Relaxed point defects in Ba3Lu2O6 (I4/mmm)

Each is one defect in a periodic cell, named by the atoms that it adds and removes. Nearby atoms may have rearranged, and its site needn't be the most stable one. Unless it was free, the lattice is the bulk crystal's, which may come from another functional.

One O vacancy (Ba15Lu10O29, charge +2), loosely relaxed in r2SCAN:
54
Lattice="8.5913 -4.2956 0 -4.2956 -8.5913 0 -2.1478 -2.1478 -10.7214" pbc="T T T"
O 0.218 -10.826 -8.987
O -4.519 -10.65 -8.99
O 2.189 -8.493 -9.025
O -2.194 -4.395 -9.028
O 4.126 -10.825 -8.919
O 4.456 -6.351 -8.941
O -2.082 -8.684 -8.795
O 0 -6.443 -8.837
O 2.084 -4.203 -8.769
Lu 0.082 -8.615 -8.556
Lu 4.293 -8.587 -8.59
Lu -0.086 -4.274 -8.556
Lu -0.175 -12.872 -8.54
Lu -4.114 -8.605 -8.547
Ba 2.099 -6.491 -6.793
Ba 6.42 -6.492 -6.769
Ba -2.117 -6.387 -6.779
Ba -2.137 -10.743 -6.739
Ba 2.182 -10.692 -6.732
O -4.375 -8.668 -6.527
O 0.187 -8.654 -6.494
O 4.29 -8.579 -6.529
O -0.202 -4.256 -6.5
O 4.434 -4.219 -6.527
O -2.082 -10.786 -4.251
O 2.066 -6.38 -4.253
O 6.397 -6.447 -4.255
O 2.304 -10.719 -4.191
O -2.254 -6.468 -4.217
Ba -4.304 -8.58 -3.951
Ba 0.012 -8.593 -3.898
Ba 4.295 -8.595 -3.942
Ba -0.031 -4.299 -3.912
Ba 4.326 -4.295 -3.928
Lu 2.125 -6.418 -2.192
Lu 6.436 -6.445 -2.208
Lu 2.171 -2.167 -2.197
Lu 2.186 -10.732 -2.133
Lu -2.178 -6.456 -2.145
O 0.027 -10.725 -1.762
O -2.136 -8.617 -1.799
O 2.135 -8.565 -1.813
O -0.025 -6.457 -1.755
O 4.282 -6.414 -1.824
O -2.14 -4.295 -1.827
O 6.437 -4.301 -1.831
O 0.007 -2.172 -1.843
O 2.148 -4.293 -1.715
O 4.3 -10.738 -1.539
Ba 0.002 -8.59 -0.075
Ba 4.31 -8.454 -0.124
Ba -0.019 -0.13 -0.127
Ba 0.006 -4.311 -0.045
Ba 4.287 -4.285 -0.045

One O vacancy (Ba15Lu10O29, charge +1, atomic moments summing to 0.3 μB), loosely relaxed in r2SCAN:
54
Lattice="8.5913 -4.2956 0 -4.2956 -8.5913 0 -2.1478 -2.1478 -10.7214" pbc="T T T"
O 0.087 -10.77 -8.991
O -4.385 -10.708 -8.994
O 2.161 -8.546 -8.979
O -2.167 -4.346 -8.982
O 4.209 -10.78 -8.909
O -2.144 -8.62 -8.859
O 0.001 -6.442 -8.875
O 4.378 -6.403 -8.927
O 2.144 -4.265 -8.833
Lu 0.027 -8.603 -8.558
Lu 4.293 -8.59 -8.578
Lu -0.032 -4.281 -8.557
Lu -0.068 -12.877 -8.545
Lu -4.221 -8.604 -8.536
Ba -2.145 -10.74 -6.777
Ba 2.151 -10.705 -6.773
Ba 2.127 -6.47 -6.809
Ba 6.436 -6.479 -6.788
Ba -2.127 -6.417 -6.807
O -4.286 -8.658 -6.491
O 0.104 -8.647 -6.493
O 4.291 -8.583 -6.51
O -0.123 -4.248 -6.496
O 4.348 -4.235 -6.504
O -2.097 -10.797 -4.243
O 2.204 -10.751 -4.217
O -2.179 -6.444 -4.237
O 2.093 -6.377 -4.248
O 6.408 -6.437 -4.247
Ba -4.301 -8.577 -3.92
Ba 0 -8.587 -3.901
Ba 4.292 -8.597 -3.916
Ba -0.006 -4.298 -3.915
Ba 4.307 -4.296 -3.923
Lu 2.16 -10.739 -2.152
Lu -2.153 -6.445 -2.167
Lu 2.138 -6.426 -2.183
Lu 6.438 -6.441 -2.19
Lu 2.16 -2.16 -2.183
O 0.009 -10.728 -1.756
O -2.142 -8.602 -1.824
O 2.142 -8.578 -1.83
O -0.006 -6.45 -1.758
O 4.288 -6.439 -1.795
O -2.142 -4.291 -1.809
O 6.438 -4.3 -1.795
O 0.003 -2.15 -1.821
O 4.3 -10.737 -1.734
O 2.148 -4.293 -1.733
Ba 4.303 -8.531 -0.067
Ba -0.004 -0.06 -0.069
Ba -0.004 -8.584 -0.03
Ba 0 -4.3 -0.016
Ba 4.293 -4.297 -0.016

One Ba vacancy (Ba14Lu10O30, charge -2), loosely relaxed in r2SCAN:
54
Lattice="8.5913 -4.2956 0 -4.2956 -8.5913 0 -2.1478 -2.1478 -10.7214" pbc="T T T"
Ba 2.14 -10.755 -10.714
Ba -2.142 -10.749 -10.719
Ba -2.135 -6.468 -10.711
Ba 2.121 -6.421 -10.711
Ba 6.45 -6.434 -10.616
O 2.138 -12.823 -8.987
O -0.019 -10.752 -8.954
O -4.226 -10.732 -9
O 4.297 -10.743 -9
O 4.215 -6.453 -8.979
O -2.142 -4.368 -8.987
O 2.142 -4.291 -9.016
O -2.156 -8.587 -8.949
O 2.152 -8.615 -8.933
O 0.012 -6.44 -8.93
Lu 0.013 -12.926 -8.497
Lu -4.331 -8.611 -8.494
Lu 0.001 -8.601 -8.538
Lu 4.33 -8.574 -8.494
Lu -0.024 -4.258 -8.492
Ba -2.148 -10.77 -6.815
Ba 2.178 -10.744 -6.813
Ba -2.177 -6.449 -6.815
Ba 2.144 -6.415 -6.823
O 4.135 -8.903 -6.463
O -0.001 -8.607 -6.474
O -4.122 -8.301 -6.464
O 0.302 -4.456 -6.463
O 3.991 -4.127 -6.468
O -2.321 -10.62 -4.251
O 2.315 -6.565 -4.263
O 2.041 -10.912 -4.244
O -2.04 -6.296 -4.248
O 6.449 -6.426 -4.075
Ba -4.385 -8.673 -3.957
Ba 4.398 -8.5 -3.965
Ba 4.384 -4.385 -3.972
Ba -0.095 -4.201 -3.968
Ba -0.007 -8.599 -3.898
Lu 2.147 -10.761 -2.189
Lu 2.165 -6.45 -2.213
Lu -2.146 -6.435 -2.193
Lu 2.127 -2.14 -2.198
Lu 6.45 -6.436 -2.04
O 4.297 -10.738 -1.88
O 2.143 -8.608 -1.851
O 2.14 -4.297 -1.907
O -0.018 -10.729 -1.845
O -2.137 -8.578 -1.83
O 0.019 -6.462 -1.846
O 4.284 -6.442 -1.71
O -2.137 -4.306 -1.726
O 6.441 -4.282 -1.687
O 0.013 -2.138 -1.69

One Lu vacancy (Ba15Lu9O30, charge -3), loosely relaxed in r2SCAN:
54
Lattice="8.5913 -4.2956 0 -4.2956 -8.5913 0 -2.1478 -2.1478 -10.7214" pbc="T T T"
Ba -2.151 -10.731 -10.695
O 2.135 -12.9 -9.088
O -0.002 -6.441 -9.098
O 4.315 -10.733 -8.972
O 2.166 -8.606 -8.881
O 4.287 -6.475 -8.888
O -2.143 -4.293 -8.898
O 2.171 -4.301 -8.896
O -4.283 -10.747 -8.786
O 0 -10.727 -8.737
O -2.169 -8.6 -8.74
Lu 0.016 -12.897 -8.552
Lu 0.007 -8.554 -8.573
Lu 0.021 -4.33 -8.564
Lu -4.335 -8.57 -8.549
Lu 4.301 -8.619 -8.5
Ba 6.442 -6.434 -6.912
Ba -2.154 -10.765 -6.833
Ba 2.148 -10.744 -6.762
Ba -2.144 -6.443 -6.768
Ba 2.151 -6.421 -6.762
O -4.519 -8.474 -6.489
O 0.07 -8.393 -6.526
O 0.087 -4.389 -6.496
O 4.342 -4.409 -6.486
O 4.369 -8.717 -6.443
O 6.472 -6.47 -4.416
O 1.721 -10.785 -4.276
O -2.232 -10.325 -4.317
O 2.264 -6.817 -4.264
O -1.78 -6.379 -4.269
Ba -0.006 -8.563 -4.008
Ba -4.565 -8.86 -3.775
Ba 4.572 -8.328 -3.761
Ba 4.575 -4.582 -3.756
Ba -0.269 -4.05 -3.772
Lu 2.233 -2.124 -2.273
Lu 2.118 -10.654 -2.241
O 4.287 -10.738 -2.188
Lu -2.14 -6.53 -2.231
Lu 2.076 -6.455 -2.227
O 2.153 -4.289 -2.203
O 4.104 -6.435 -1.694
O -2.16 -4.491 -1.729
O 6.45 -4.103 -1.741
O 0.201 -2.156 -1.734
O 0 -10.713 -1.618
O -2.126 -8.602 -1.608
O 2.124 -8.584 -1.606
O -0.005 -6.459 -1.625
Ba 4.382 -8.501 -0.089
Ba 4.393 -4.372 -0.088
Ba 8.498 -4.394 -0.116
Ba -0.086 -4.206 -0.113

One Lu vacancy (Ba15Lu9O30, charge -2, atomic moments summing to 0.9 μB), loosely relaxed in r2SCAN:
54
Lattice="8.5913 -4.2956 0 -4.2956 -8.5913 0 -2.1478 -2.1478 -10.7214" pbc="T T T"
Ba -2.155 -10.733 -10.676
O 2.137 -12.902 -9.097
O 0.001 -6.44 -9.146
O 4.301 -10.733 -8.944
O 2.16 -8.588 -8.903
O 4.297 -6.465 -8.904
O -2.142 -4.305 -8.909
O 2.173 -4.296 -8.922
O -4.282 -10.755 -8.798
O -2.169 -8.597 -8.816
O 0 -10.72 -8.739
Lu -4.334 -8.576 -8.555
Lu 0.005 -8.546 -8.573
Lu 0.021 -4.336 -8.565
Lu 0.018 -12.893 -8.547
Lu 4.299 -8.608 -8.512
Ba 6.445 -6.446 -6.909
Ba -2.155 -10.772 -6.826
Ba 2.162 -10.736 -6.768
Ba -2.159 -6.432 -6.774
Ba 2.162 -6.421 -6.751
O 4.349 -8.674 -6.453
O -4.502 -8.505 -6.492
O 0.04 -8.362 -6.526
O 0.085 -4.419 -6.496
O 4.349 -4.399 -6.478
O 6.475 -6.476 -4.409
O 1.796 -10.738 -4.268
O -2.217 -10.387 -4.294
O -1.888 -6.397 -4.262
O 2.259 -6.768 -4.242
Ba -0.006 -8.56 -4.01
Ba -4.55 -8.885 -3.808
Ba 4.568 -8.321 -3.799
Ba 4.581 -4.553 -3.775
Ba -0.274 -4.085 -3.787
Lu 2.119 -10.612 -2.229
Lu -2.156 -6.565 -2.222
Lu 2.089 -6.452 -2.208
Lu 2.23 -2.136 -2.246
O 4.281 -10.745 -2.065
O 2.162 -4.294 -2.045
O -0.019 -6.457 -1.751
O 4.145 -6.402 -1.763
O 6.504 -4.071 -1.764
O 0.177 -2.203 -1.783
O 0.018 -10.713 -1.685
O -2.209 -4.537 -1.705
O -2.131 -8.629 -1.594
O 2.134 -8.552 -1.571
Ba 4.386 -4.357 -0.066
Ba 8.511 -4.414 -0.085
Ba -0.082 -4.216 -0.078
Ba 4.369 -8.495 -0.041

One interstitial O atom (Ba15Lu10O31, charge -2), loosely relaxed in r2SCAN:
56
Lattice="8.5913 -4.2956 0 -4.2956 -8.5913 0 -2.1478 -2.1478 -10.7214" pbc="T T T"
O 2.153 -12.887 -9.023
O -4.316 -10.805 -9.041
O 0.019 -10.691 -8.985
O -2.211 -8.571 -9.019
O 0.005 -6.448 -8.998
O 2.201 -4.322 -8.973
O 4.315 -6.387 -8.732
O -2.088 -4.348 -8.71
O 4.261 -10.813 -8.623
O 2.08 -8.572 -8.65
Lu 4.3 -8.594 -8.61
Lu 0.038 -12.834 -8.543
Lu -4.328 -8.679 -8.534
Lu -0.076 -8.567 -8.548
Lu 0.057 -4.325 -8.537
Ba -2.134 -10.767 -6.769
Ba 2.169 -10.657 -6.822
Ba 6.425 -6.515 -6.829
Ba -2.225 -6.447 -6.827
Ba 2.212 -6.448 -6.826
O -4.275 -8.842 -6.477
O -0.211 -8.614 -6.49
O 0.158 -4.27 -6.472
O 4.317 -4.171 -6.478
O 4.312 -8.554 -6.4
O -2.188 -6.647 -4.259
O 1.939 -6.49 -4.258
O 6.438 -6.423 -4.32
O -1.958 -10.776 -4.232
O 2.143 -10.577 -4.248
Ba -0.034 -8.582 -3.952
Ba -4.334 -8.693 -3.913
Ba 4.301 -8.536 -3.891
Ba -0.05 -4.292 -3.9
Ba 4.388 -4.304 -3.903
Lu 2.182 -10.678 -2.184
Lu -2.195 -6.523 -2.196
Lu 2.076 -6.434 -2.195
Lu 2.219 -2.198 -2.173
Lu 6.435 -6.457 -2.112
O -2.171 -4.371 -2.064
O 4.225 -6.409 -2.05
O 6.474 -4.24 -2.03
O 0.062 -2.185 -2.05
O 0.061 -10.781 -1.717
O 4.292 -10.745 -1.679
O -2.164 -8.663 -1.747
O 2.169 -8.545 -1.705
O -0.067 -6.439 -1.747
O 2.126 -4.316 -1.707
Ba -0.003 -8.604 -0.005
Ba 4.396 -8.492 0
O 6.416 -6.497 0
Ba 4.403 -4.407 0.001
Ba 8.494 -4.414 -0.004
Ba -0.119 -4.211 -0.004

One interstitial O atom (Ba15Lu10O31, charge -1, atomic moments summing to 0.9 μB), relaxed in r2SCAN:
56
Lattice="8.5913 -4.2956 0 -4.2956 -8.5913 0 -2.1478 -2.1478 -10.7214" pbc="T T T"
Ba 2.218 -10.669 -10.716
O 2.153 -12.895 -9.014
O -4.322 -10.799 -9.032
O 0.017 -10.704 -8.969
O -2.203 -8.572 -9.013
O 0.001 -6.447 -8.995
O 2.194 -4.326 -8.96
O 4.32 -6.407 -8.753
O 2.098 -8.577 -8.673
O -2.106 -4.336 -8.72
O 4.265 -10.796 -8.63
Lu 4.297 -8.597 -8.612
Lu 0.032 -12.846 -8.541
Lu -4.322 -8.671 -8.534
Lu -0.067 -8.574 -8.548
Lu 0.049 -4.32 -8.537
Ba -2.139 -10.766 -6.776
Ba 2.138 -10.695 -6.829
Ba -2.187 -6.465 -6.832
Ba 6.441 -6.499 -6.829
Ba 2.179 -6.439 -6.834
O -4.294 -8.841 -6.474
O -0.196 -8.601 -6.49
O 4.324 -8.527 -6.455
O 0.125 -4.27 -6.47
O 4.34 -4.202 -6.475
O 2.159 -10.557 -4.252
O -2.205 -6.59 -4.256
O 1.982 -6.49 -4.256
O 6.421 -6.465 -4.269
O -1.973 -10.788 -4.233
Ba -4.302 -8.66 -3.905
Ba -0.026 -8.587 -3.947
Ba 4.288 -8.555 -3.895
Ba -0.025 -4.312 -3.892
Ba 4.345 -4.293 -3.895
Lu 2.175 -10.683 -2.187
Lu -2.19 -6.51 -2.191
Lu 2.086 -6.441 -2.19
Lu 2.209 -2.192 -2.175
Lu 6.437 -6.456 -2.112
O 4.245 -6.424 -2.028
O -2.18 -4.352 -2.019
O 6.468 -4.258 -2.043
O 0.044 -2.183 -2.037
O -2.167 -8.651 -1.768
O -0.058 -6.436 -1.762
O 0.052 -10.779 -1.724
O 4.289 -10.745 -1.691
O 2.172 -8.553 -1.708
O 2.136 -4.317 -1.712
Ba -0.004 -8.604 -0.004
O 6.426 -6.485 -0.002
Ba 4.379 -4.38 0.001
Ba 8.516 -4.39 -0.009
Ba -0.089 -4.234 -0.005

One interstitial Ba atom (Ba16Lu10O30, charge +2), loosely relaxed in r2SCAN:
56
Lattice="8.5913 -4.2956 0 -4.2956 -8.5913 0 -2.1478 -2.1478 -10.7214" pbc="T T T"
Ba -2.129 -2.176 -10.665
O 2.166 -12.835 -9.058
O -0.061 -10.75 -9.059
O 2.191 -8.706 -9.051
O -4.295 -10.715 -8.994
O -2.174 -8.529 -8.954
O 4.314 -6.476 -8.969
O 0.081 -6.432 -9.018
O 2.158 -4.284 -9.046
O -2.155 -4.332 -8.945
Lu -0.032 -12.945 -8.679
Lu 0.007 -8.588 -8.738
Lu 0.052 -4.241 -8.662
Lu -4.302 -8.59 -8.449
Lu 4.296 -8.605 -8.445
O 4.309 -10.745 -8.142
Ba 1.651 -10.756 -7.059
Ba -1.641 -6.434 -7.056
Ba -2.189 -10.763 -6.841
Ba 6.459 -6.456 -6.75
Ba 2.193 -6.41 -6.83
O 0.028 -8.597 -6.662
O 0.095 -4.266 -6.591
O 4.247 -4.309 -6.603
O -4.329 -8.911 -6.376
O 4.278 -8.278 -6.38
Ba 4.3 -10.744 -5.389
O 1.827 -10.743 -4.416
O -1.838 -6.401 -4.399
O -2.136 -10.869 -4.194
O 2.15 -6.313 -4.204
O 6.478 -6.513 -4.099
Ba -0.009 -8.579 -4.005
Ba 0.035 -4.324 -3.981
Ba 4.26 -4.245 -3.972
Ba -4.282 -9.087 -3.699
Ba 4.278 -8.086 -3.748
O 4.295 -10.694 -2.63
Lu 2.149 -10.729 -2.352
Lu -2.156 -6.439 -2.328
Lu 2.086 -6.39 -2.133
Lu 2.212 -2.19 -2.119
Lu 6.449 -6.447 -2.023
O -2.206 -8.577 -1.878
O 0.029 -10.731 -1.819
O 2.203 -8.584 -1.842
O -0.027 -6.428 -1.815
O 4.282 -6.382 -1.76
O 6.542 -4.262 -1.817
O -2.22 -4.327 -1.654
O 2.129 -4.294 -1.667
O 0.019 -2.203 -1.703
Ba -0.028 -8.563 -0.074
Ba 4.24 -8.613 -0.057
Ba -0.02 -4.318 -0.046
Ba 4.356 -4.282 -0.036

One interstitial Lu atom (Ba15Lu11O30, charge +3), loosely relaxed in r2SCAN:
56
Lattice="8.5913 -4.2956 0 -4.2956 -8.5913 0 -2.1478 -2.1478 -10.7214" pbc="T T T"
Ba -6.429 -10.725 -10.674
O 2.146 -4.27 -9.239
O -0.081 -10.729 -9.082
O 2.196 -8.699 -8.958
O -2.191 -8.492 -9.048
O 0.092 -6.445 -9.028
O 2.149 -12.797 -8.873
O -2.146 -4.397 -8.93
O -4.309 -10.701 -8.841
O 4.319 -6.471 -8.805
Lu -0.063 -12.912 -8.668
Lu 0 -8.587 -8.732
Lu 0.062 -4.257 -8.688
Lu -4.302 -8.562 -8.429
Lu 4.314 -8.619 -8.425
O 4.307 -10.74 -7.989
Ba 1.605 -10.748 -7.009
Ba -1.595 -6.427 -7.016
Ba -2.189 -10.755 -6.799
Ba 2.192 -6.416 -6.818
Ba 6.453 -6.439 -6.795
O -0.028 -8.609 -6.636
O 0.157 -4.38 -6.611
O 4.116 -4.177 -6.595
O -4.279 -8.621 -6.317
O 4.345 -8.573 -6.321
Lu 4.311 -10.751 -5.741
O 2.63 -10.733 -4.443
O -2.609 -6.43 -4.425
O 6.482 -6.498 -4.169
O 2.293 -6.311 -4.236
O 1.985 -2.302 -4.208
Ba 4.252 -4.332 -3.95
Ba 0.037 -4.247 -3.979
Ba -0.009 -8.585 -3.906
Ba 4.306 -8.25 -3.763
Ba -4.289 -8.922 -3.716
Lu 2.247 -10.754 -2.335
Lu -2.252 -6.427 -2.312
O 0.074 -10.736 -2.174
Lu 2.105 -6.404 -2.184
Lu 2.202 -2.187 -2.154
O -0.068 -6.426 -2.124
Lu 6.451 -6.449 -2.093
O -2.133 -8.584 -1.913
O 2.148 -8.591 -1.9
O 4.284 -6.424 -1.784
O 6.486 -4.281 -1.833
O -2.184 -4.319 -1.714
O 2.146 -4.3 -1.69
O 0.019 -2.162 -1.721
O 4.291 -10.758 -1.639
Ba 4.236 -8.612 -0.058
Ba -0.033 -8.533 -0.075
Ba 0.01 -4.29 -0.097
Ba 4.357 -4.339 -0.049

O in place of one Ba atom (Ba14Lu10O31, charge -2), loosely relaxed in r2SCAN:
55
Lattice="8.5913 -4.2956 0 -4.2956 -8.5913 0 -2.1478 -2.1478 -10.7214" pbc="T T T"
Ba 6.443 -6.455 -10.641
O 4.298 -10.745 -9.053
O 2.149 -4.299 -9.088
O 2.141 -12.823 -9.048
O -0.02 -10.751 -8.979
O -4.213 -10.727 -9.025
O -2.15 -8.57 -9.006
O 2.154 -8.626 -9.022
O 4.214 -6.46 -8.992
O 0.02 -6.435 -8.97
O -2.137 -4.363 -9.026
Lu 0.003 -8.598 -8.603
Lu 0.008 -12.926 -8.541
Lu -4.319 -8.601 -8.538
Lu 4.323 -8.588 -8.536
Lu -0.003 -4.256 -8.538
Ba -2.152 -10.75 -6.864
Ba -2.159 -6.425 -6.867
Ba 2.164 -6.43 -6.874
Ba 2.157 -10.784 -6.85
O 4.061 -8.936 -6.518
O 0.011 -8.599 -6.541
O -4.063 -8.269 -6.517
O 0.346 -4.46 -6.515
O 3.962 -4.111 -6.52
O 2.024 -10.803 -4.251
O -2.158 -10.602 -4.272
O 6.37 -7.164 -4.346
O 2.146 -6.578 -4.289
O -2.026 -6.381 -4.26
O 6.519 -5.661 -4.32
Ba 4.213 -8.661 -3.988
Ba 0.003 -8.598 -3.956
Ba -4.185 -8.511 -3.98
Ba 0.028 -4.353 -4.001
Ba 4.247 -4.232 -4.007
Lu 6.447 -6.432 -2.259
Lu 2.132 -10.784 -2.187
Lu 2.17 -6.466 -2.234
Lu -2.12 -6.412 -2.194
Lu 2.124 -2.125 -2.214
O 4.303 -10.737 -1.951
O 2.143 -4.297 -1.961
O 4.31 -6.439 -1.877
O -0.013 -2.134 -1.856
O -0.024 -10.738 -1.842
O -2.14 -8.566 -1.822
O 2.147 -8.621 -1.846
O 0.032 -6.45 -1.831
O -2.132 -4.29 -1.719
O 6.449 -4.299 -1.658
Ba 0.016 -8.595 -0.03
Ba 4.297 -8.587 -0.048
Ba 0.003 -4.289 -0.039
Ba 4.284 -4.305 -0.036

O in place of one Ba atom (Ba14Lu10O31, charge -4), loosely relaxed in r2SCAN:
55
Lattice="8.5913 -4.2956 0 -4.2956 -8.5913 0 -2.1478 -2.1478 -10.7214" pbc="T T T"
Ba 2.288 -10.577 -10.714
O -2.184 -8.502 -9.08
O 0.045 -6.415 -9.07
O 2.212 -4.303 -9.091
O -0.028 -10.661 -8.99
O 4.315 -10.761 -8.787
O 2.173 -12.756 -8.75
O -4.173 -10.742 -8.723
O 2.083 -8.573 -8.689
Lu 0.037 -12.819 -8.551
Lu -0.064 -8.526 -8.59
Lu 4.357 -8.527 -8.648
Lu -4.289 -8.595 -8.501
O 4.257 -6.366 -8.508
O -2.06 -4.355 -8.507
Lu 0.085 -4.294 -8.54
Ba 6.468 -6.435 -6.947
Ba -2.096 -10.739 -6.786
Ba 2.223 -10.606 -6.839
Ba -2.236 -6.424 -6.802
Ba 2.187 -6.45 -6.811
O -0.233 -8.521 -6.531
O 0.345 -4.346 -6.493
O 4.183 -4.105 -6.493
O 4.184 -8.741 -6.427
O -4.157 -8.545 -6.42
O 6.425 -6.614 -4.361
O 1.905 -10.474 -4.272
O -1.925 -6.346 -4.26
O -1.908 -10.823 -4.234
O 1.986 -6.494 -4.226
Ba -0.007 -8.544 -3.978
Ba 4.38 -8.481 -3.914
Ba -0.057 -4.272 -3.944
Ba 4.326 -4.266 -3.93
Ba -4.268 -8.61 -3.765
O 6.4 -4.211 -2.28
Lu 2.161 -10.655 -2.229
Lu -2.133 -6.438 -2.206
Lu 2.105 -6.411 -2.162
O 0.081 -2.211 -2.173
Lu 2.22 -2.158 -2.179
O 4.308 -10.642 -2.133
O 4.248 -6.412 -2.068
Lu 6.492 -6.387 -2.1
O -2.033 -8.597 -2.031
O -2.141 -4.32 -1.899
O -0.014 -6.368 -1.663
O 2.19 -4.29 -1.716
O 0.053 -10.748 -1.647
O 2.159 -8.528 -1.642
Ba -0.03 -8.556 -0.002
O 6.315 -6.43 -0.01
Ba 4.47 -4.375 -0.016
Ba -0.093 -4.116 -0.013

O in place of one Ba atom (Ba14Lu10O31, charge -3, atomic moments summing to 0.9 μB), loosely relaxed in r2SCAN:
55
Lattice="8.5913 -4.2956 0 -4.2956 -8.5913 0 -2.1478 -2.1478 -10.7214" pbc="T T T"
Ba 2.258 -10.623 -10.714
O -2.183 -8.498 -9.085
O 0.053 -6.415 -9.093
O 2.205 -4.303 -9.086
O -0.029 -10.665 -8.98
O 4.304 -10.748 -8.784
O 2.17 -12.772 -8.725
O -4.184 -10.743 -8.694
O 2.097 -8.584 -8.742
Lu 4.341 -8.54 -8.655
Lu 0.032 -12.828 -8.555
Lu -0.065 -8.524 -8.594
Lu -4.289 -8.596 -8.497
O 4.252 -6.386 -8.516
O -2.08 -4.357 -8.491
Lu 0.076 -4.292 -8.543
Ba 6.46 -6.434 -6.943
Ba -2.098 -10.735 -6.778
Ba 2.179 -10.633 -6.843
Ba 2.17 -6.453 -6.812
Ba -2.211 -6.442 -6.802
O 4.215 -8.708 -6.474
O -0.189 -8.49 -6.536
O 0.357 -4.369 -6.498
O 4.199 -4.092 -6.499
O -4.153 -8.528 -6.423
O 1.944 -10.408 -4.266
O 6.387 -6.64 -4.318
O -1.873 -10.81 -4.227
O 2.064 -6.492 -4.214
O -1.955 -6.295 -4.248
Ba -0.01 -8.541 -3.972
Ba 4.334 -8.499 -3.908
Ba -0.025 -4.289 -3.945
Ba 4.283 -4.275 -3.934
Ba -4.251 -8.597 -3.783
O 6.398 -4.23 -2.31
Lu 2.152 -10.658 -2.225
Lu -2.142 -6.433 -2.197
O 0.061 -2.214 -2.213
Lu 2.211 -2.147 -2.178
O 4.301 -10.638 -2.132
Lu 2.111 -6.419 -2.149
Lu 6.483 -6.396 -2.127
O -2.044 -8.584 -2.041
O 4.264 -6.438 -1.975
O -2.152 -4.305 -1.862
O 0.045 -10.749 -1.659
O -0.012 -6.358 -1.696
O 2.203 -4.289 -1.731
O 2.146 -8.534 -1.626
Ba -0.041 -8.567 -0.001
O 6.382 -6.436 -0.021
Ba 4.45 -4.335 -0.015
Ba -0.062 -4.128 -0.009

O in place of one Lu atom (Ba15Lu9O31, charge +1, atomic moments summing to 1.8 μB), loosely relaxed in r2SCAN:
55
Lattice="8.5913 -4.2956 0 -4.2956 -8.5913 0 -2.1478 -2.1478 -10.7214" pbc="T T T"
Ba -2.179 -10.723 -10.654
Ba 2.128 -10.658 -10.693
Ba -2.159 -6.355 -10.674
O 2.136 -12.893 -9.067
O -4.337 -10.747 -8.962
O -0.018 -6.429 -9.019
O 0.01 -10.733 -8.885
O 4.275 -10.742 -8.922
O 2.144 -8.568 -8.935
O 4.317 -6.444 -8.934
O -2.164 -4.275 -8.898
O -2.184 -8.589 -8.845
O 2.171 -4.286 -8.837
Lu -0.011 -8.567 -8.567
Lu 0.007 -4.3 -8.565
Lu 0.034 -12.896 -8.509
Lu -4.349 -8.609 -8.533
Lu 4.279 -8.586 -8.533
Ba 6.43 -6.498 -6.854
Ba 2.122 -10.752 -6.768
Ba -2.152 -10.737 -6.815
Ba -2.14 -6.441 -6.803
Ba 2.129 -6.442 -6.817
O 0.023 -8.519 -6.516
O 4.28 -8.526 -6.469
O -0.042 -4.266 -6.497
O -4.479 -8.714 -6.45
O 4.495 -4.399 -6.432
O -2.048 -6.565 -4.278
O -2.047 -10.819 -4.247
O 2.116 -10.523 -4.212
O 1.974 -6.5 -4.21
Ba -0.025 -8.6 -4.002
O 6.444 -6.817 -4.029
Ba 4.133 -8.526 -3.913
Ba 0.113 -4.294 -3.938
Ba -4.399 -8.753 -3.787
Ba 4.424 -4.394 -3.761
O 6.342 -7.008 -2.608
Lu -2.163 -6.516 -2.251
O -2.161 -4.091 -2.273
Lu 2.172 -10.636 -2.153
Lu 2.266 -2.149 -2.186
Lu 2.003 -6.431 -2.141
O -2.157 -8.583 -1.886
O 4.113 -6.358 -1.863
O 6.535 -4.153 -1.936
O 4.347 -10.573 -1.819
O 2.157 -4.283 -1.771
O 0.179 -2.25 -1.808
O 0.044 -10.739 -1.7
O 2.085 -8.528 -1.651
O -0.107 -6.307 -1.661
Ba 4.394 -4.351 -0.035
Ba 8.536 -4.339 -0.041

O in place of one Lu atom (Ba15Lu9O31, charge -1), loosely relaxed in r2SCAN:
55
Lattice="8.5913 -4.2956 0 -4.2956 -8.5913 0 -2.1478 -2.1478 -10.7214" pbc="T T T"
Ba 2.211 -10.807 -10.68
Ba -2.189 -10.601 -10.702
O 2.192 -8.575 -9.154
O -0.001 -6.424 -9.054
O -4.34 -10.759 -9.008
O 4.337 -6.381 -9.008
O -2.176 -4.291 -8.989
O 2.093 -12.863 -8.91
O 0.029 -10.701 -8.905
O 2.138 -4.247 -8.941
Lu -4.306 -8.556 -8.714
O -2.097 -8.582 -8.705
Lu 0.06 -8.548 -8.583
Lu 4.285 -8.529 -8.553
Lu -0.009 -4.287 -8.617
Lu -0.023 -12.842 -8.544
O 4.293 -10.677 -8.431
Ba 6.45 -6.378 -6.886
Ba 2.155 -10.809 -6.814
Ba -2.292 -10.664 -6.829
Ba -2.121 -6.432 -6.811
Ba 2.167 -6.39 -6.822
O 0.137 -8.392 -6.527
O 4.184 -8.262 -6.528
O 4.415 -4.364 -6.48
O -0.029 -4.214 -6.548
O -4.447 -8.851 -6.423
O -1.941 -10.891 -4.288
O 2.051 -6.432 -4.304
O 1.912 -10.532 -4.249
O -2.099 -5.907 -4.227
Ba 4.254 -8.664 -4.059
O 6.148 -6.527 -4.093
Ba -0.012 -8.568 -4.011
Ba -0.008 -4.278 -3.956
Ba 4.384 -4.229 -3.915
Ba -4.609 -8.903 -3.644
O 5.895 -6.931 -2.684
O 4.527 -6.54 -2.278
Lu 2.137 -6.432 -2.266
Lu 2.118 -10.572 -2.176
Lu -2.175 -6.559 -2.156
Lu 2.228 -2.214 -2.222
O 4.286 -10.57 -2.073
O -2.219 -8.627 -2.117
O 0.049 -6.337 -2.054
O 2.383 -4.378 -1.791
O 6.463 -4.04 -1.813
O 0.15 -2.311 -1.843
O 0.006 -10.566 -1.63
O 2.212 -8.448 -1.579
O -2.077 -5.92 -0.138
Ba 8.542 -4.305 -0.075
Ba 4.447 -4.246 -0.069
Ba 0.016 -4.28 -0.019
